Computed properties of La2RuAg (P21/m)

This crystal was modelled from La2IrAg (P21/m; itself a constructed crystal) by replacing Ir by Ru.

Our DFT code relaxed the cell in r2SCAN, with our DFT code's soft PAW datasets, plane waves to 500 eV, Gaussian smearing of 0.1 eV. A copy was also relaxed with PBEsol (our DFT code), the machine-learned potential PET-OMat-S and BEEF-vdW (VASP).

Computing times, on virtual CPUs of a shared Intel Xeon server
Method | k-points | One run
r2SCAN (our DFT code) | 7×9×5 | 3.1 min on 1 CPU
PBEsol (our DFT code) | 7×9×5 | 1.9 min on 1 CPU
BEEF-vdW (VASP) | 7×9×5 | not given
PET-OMat-S | n/a | under 1 s on 1 CPU
One run is the wall time to compute the 8-atom cell from scratch, at fixed geometry with those k-points, plus any analysis of its bands, orbitals and charges, which differs between methods.

BEEF-vdW is a GGA with nonlocal correlation for dispersion forces, fitted with surface chemistry in mind. The density of states is a broadened average over interpolated bands, and can be 20% or more from the value at the Fermi level itself.

The crystal is monoclinic (P21/m). Its primitive cell in fractional coordinates:
a, b, c = 6.277, 4.327, 8.454 Å; α, β, γ = 90°, 112.44°, 90°
Ag 0.6577 0.75 0.5312
Ag 0.3423 0.25 0.4688
La 0.2114 0.75 0.1625
La 0.7886 0.25 0.8375
La 0.2572 0.75 0.74
La 0.7428 0.25 0.26
Ru 0.6919 0.75 0.0391
Ru 0.3081 0.25 0.9609

Formation energy (eV/atom): r2SCAN gives −0.313, PBEsol gives −0.244, PET-OMat-S gives −0.285, BEEF-vdW gives −0.322
Volume per atom (Å³): r2SCAN gives 26.53, PBEsol gives 25.16, PET-OMat-S gives 26.77, BEEF-vdW gives 27.43
Bulk modulus (GPa): PBEsol gives 55, PET-OMat-S gives 45
Density of states within 0.4 eV of E_F (states/eV per atom): r2SCAN gives 0.57, PBEsol gives 0.63, BEEF-vdW gives 0.65
Shear modulus (GPa): PBEsol gives 17, PET-OMat-S gives 14
Debye temperature from elasticity (K): PBEsol gives 165, PET-OMat-S gives 150

It has no band gap in r2SCAN.

At 0 K, r2SCAN finds no imaginary vibration at the zone centre.